Relaxed structures: Fm-3m Au(111) on F-43m AlSb(110)

15 cells of Au(111) on 4 of AlSb(110), with [10-1] along [1-10]; the film is strained by +0.0% and −2.1% in the plane and +1.5% along its normal. The learned potential PET-MAD placed the film on the substrate, for up to three pairs of terminations. DFT then relaxed up to 6 Å on each side of the interface, with the rest of the substrate held and the rest of the film rigid, and the same atoms of each slab alone.

The interface (Al44Au75Sb44), relaxed in r2SCAN+rVV10:
163
Lattice="-8.7189 0 0 -4.3594 -12.3304 0 0 0 48" pbc="T T F"
Sb -10.903 -10.596 7.005
Sb -6.543 -10.596 7.005
Sb -6.543 -4.431 7.005
Sb -2.184 -4.431 7.005
Al -8.726 -11.844 7.815
Al -4.366 -11.844 7.815
Al -8.726 -5.679 7.815
Al -4.366 -5.679 7.815
Al -10.896 -9.275 9.333
Al -6.537 -9.275 9.333
Al -6.537 -3.109 9.333
Al -2.177 -3.109 9.333
Sb -8.717 -7.724 9.472
Sb -4.357 -7.724 9.472
Sb -8.717 -1.559 9.472
Sb -4.357 -1.559 9.472
Al -8.72 -12.31 11.631
Al -4.36 -12.31 11.631
Sb -10.897 -10.76 11.586
Sb -6.538 -10.76 11.586
Al -8.72 -6.145 11.631
Al -4.36 -6.145 11.631
Sb -6.538 -4.595 11.586
Sb -2.178 -4.595 11.586
Al -10.899 -9.248 13.788
Al -6.539 -9.248 13.788
Sb -8.719 -7.707 13.788
Sb -4.359 -7.707 13.788
Al -6.539 -3.083 13.788
Al -2.18 -3.083 13.788
Sb -8.719 -1.541 13.788
Sb -4.359 -1.541 13.788
Sb -10.899 -10.789 15.968
Sb -6.539 -10.789 15.968
Al -8.719 -6.165 15.968
Al -4.359 -6.165 15.968
Sb -6.539 -4.624 15.968
Sb -2.18 -4.624 15.968
Al -4.359 0 15.968
Al 0 0 15.968
Al -10.899 -9.248 18.148
Al -6.539 -9.248 18.148
Sb -8.719 -7.707 18.148
Sb -4.359 -7.707 18.148
Al -6.539 -3.083 18.148
Al -2.18 -3.083 18.148
Sb -8.719 -1.541 18.148
Sb -4.359 -1.541 18.148
Sb -10.899 -10.789 20.327
Sb -6.539 -10.789 20.327
Al -8.719 -6.165 20.327
Al -4.359 -6.165 20.327
Sb -6.539 -4.624 20.327
Sb -2.18 -4.624 20.327
Al -4.359 0 20.327
Al 0 0 20.327
Al -10.899 -9.248 22.507
Al -6.539 -9.248 22.507
Sb -8.719 -7.707 22.507
Sb -4.359 -7.707 22.507
Al -6.539 -3.083 22.507
Al -2.18 -3.083 22.507
Sb -8.719 -1.541 22.507
Sb -4.359 -1.541 22.507
Al -8.729 -12.254 24.619
Sb -6.551 -4.682 24.647
Sb -2.159 -4.707 24.608
Al -4.364 -12.301 24.697
Sb -6.542 -10.751 24.69
Sb -10.91 -10.745 24.7
Al -8.713 -6.244 24.744
Al -4.357 -6.204 24.722
Al -2.167 -3.041 26.641
Al -6.557 -3.009 26.697
Sb -4.345 -1.574 26.668
Al -10.877 -9.25 26.927
Al -6.56 -9.181 26.854
Sb -4.347 -7.741 26.93
Sb -8.737 -1.527 26.873
Sb -8.735 -7.647 27.047
Sb -6.435 -4.567 28.838
Sb -2.384 -4.588 28.778
Sb -10.783 -11.091 28.891
Sb -6.524 -10.895 28.896
Al -4.193 -0.359 29.002
Al -4.419 -6.356 29.218
Al -8.781 -5.944 29.204
Al -8.749 -0.245 29.233
Au -3.076 -2.391 30.424
Au -5.995 -2.487 30.702
Au -8.861 -2.368 30.993
Au -10.343 -9.807 31.218
Au -7.423 -9.834 31.239
Au -8.88 -7.397 31.232
Au -5.93 -7.38 31.185
Au -3.077 -7.364 31.209
Au -4.525 -9.845 31.3
Au -7.475 -4.889 31.392
Au -10.344 -4.777 31.409
Au -4.5 -4.831 31.431
Au -1.635 -0.071 31.384
Au -7.358 -0.03 31.39
Au -4.505 -0.207 31.477
Au -8.882 -9.085 33.635
Au -10.318 -11.548 33.732
Au -7.422 -11.539 33.722
Au -4.516 -11.523 33.734
Au -11.775 -9.067 33.699
Au -5.979 -9.059 33.71
Au -10.344 -6.613 33.704
Au -7.412 -6.615 33.707
Au -4.524 -6.606 33.718
Au -8.885 -4.112 33.73
Au -5.99 -4.12 33.713
Au -3.067 -4.118 33.736
Au -7.413 -1.696 33.672
Au -4.528 -1.742 33.749
Au -1.626 -1.694 33.69
Au -11.798 -10.744 36.106
Au -8.892 -10.744 36.106
Au -5.986 -10.744 36.106
Au -10.345 -8.278 36.106
Au -7.439 -8.278 36.106
Au -4.532 -8.278 36.106
Au -8.892 -5.812 36.106
Au -5.986 -5.812 36.106
Au -3.079 -5.812 36.106
Au -7.439 -3.346 36.106
Au -4.532 -3.346 36.106
Au -1.626 -3.346 36.106
Au -8.892 -0.88 36.106
Au -5.986 -0.88 36.106
Au -3.079 -0.88 36.106
Au -10.344 -9.928 38.516
Au -7.437 -9.928 38.516
Au -4.531 -9.928 38.516
Au -8.89 -7.462 38.516
Au -5.984 -7.462 38.516
Au -3.078 -7.462 38.516
Au -10.344 -4.996 38.516
Au -7.437 -4.996 38.516
Au -4.531 -4.996 38.516
Au -8.89 -2.53 38.516
Au -5.984 -2.53 38.516
Au -3.078 -2.53 38.516
Au -7.437 -0.064 38.516
Au -4.531 -0.064 38.516
Au -1.625 -0.064 38.516
Au -10.342 -11.572 40.988
Au -7.435 -11.572 40.988
Au -4.529 -11.572 40.988
Au -11.795 -9.106 40.988
Au -8.889 -9.106 40.988
Au -5.982 -9.106 40.988
Au -10.342 -6.64 40.988
Au -7.435 -6.64 40.988
Au -4.529 -6.64 40.988
Au -8.889 -4.173 40.988
Au -5.982 -4.173 40.988
Au -3.076 -4.173 40.988
Au -7.435 -1.707 40.988
Au -4.529 -1.707 40.988
Au -1.623 -1.707 40.988

The strained slab of Fm-3m Au(111) alone (Au75), relaxed in r2SCAN+rVV10:
75
Lattice="-8.7189 0 0 -4.3594 -12.3304 0 0 0 23.04" pbc="T T F"
Au -10.28 -9.874 6.73
Au -7.374 -9.874 6.73
Au -4.468 -9.874 6.73
Au -8.827 -7.407 6.73
Au -5.921 -7.407 6.73
Au -3.015 -7.407 6.73
Au -10.28 -4.941 6.73
Au -7.374 -4.941 6.73
Au -4.468 -4.941 6.73
Au -8.827 -2.475 6.73
Au -5.921 -2.475 6.73
Au -3.014 -2.475 6.73
Au -7.374 -0.009 6.73
Au -4.468 -0.009 6.73
Au -1.561 -0.009 6.73
Au -10.299 -11.537 9.141
Au -7.392 -11.537 9.141
Au -4.486 -11.537 9.141
Au -11.752 -9.071 9.141
Au -8.845 -9.071 9.141
Au -5.939 -9.071 9.141
Au -10.298 -6.605 9.141
Au -7.392 -6.605 9.141
Au -4.486 -6.605 9.141
Au -8.845 -4.139 9.141
Au -5.939 -4.139 9.141
Au -3.033 -4.139 9.141
Au -7.392 -1.673 9.141
Au -4.486 -1.673 9.141
Au -1.579 -1.673 9.141
Au -11.784 -10.72 11.522
Au -8.878 -10.72 11.522
Au -5.972 -10.72 11.522
Au -10.331 -8.254 11.522
Au -7.425 -8.254 11.522
Au -4.519 -8.254 11.522
Au -8.878 -5.787 11.522
Au -5.972 -5.787 11.522
Au -3.065 -5.787 11.522
Au -7.425 -3.321 11.522
Au -4.518 -3.321 11.522
Au -1.612 -3.321 11.522
Au -8.878 -0.855 11.522
Au -5.972 -0.855 11.522
Au -3.065 -0.855 11.522
Au -10.33 -9.904 13.933
Au -7.423 -9.904 13.933
Au -4.517 -9.904 13.933
Au -8.877 -7.438 13.933
Au -5.97 -7.438 13.933
Au -3.064 -7.438 13.933
Au -10.33 -4.972 13.933
Au -7.423 -4.972 13.933
Au -4.517 -4.972 13.933
Au -8.877 -2.506 13.933
Au -5.97 -2.506 13.933
Au -3.064 -2.506 13.933
Au -7.423 -0.04 13.933
Au -4.517 -0.04 13.933
Au -1.611 -0.04 13.933
Au -10.328 -11.547 16.404
Au -7.422 -11.547 16.404
Au -4.515 -11.547 16.404
Au -11.781 -9.081 16.404
Au -8.875 -9.081 16.404
Au -5.968 -9.081 16.404
Au -10.328 -6.615 16.404
Au -7.422 -6.615 16.404
Au -4.515 -6.615 16.404
Au -8.875 -4.149 16.404
Au -5.968 -4.149 16.404
Au -3.062 -4.149 16.404
Au -7.422 -1.683 16.404
Au -4.515 -1.683 16.404
Au -1.609 -1.683 16.404
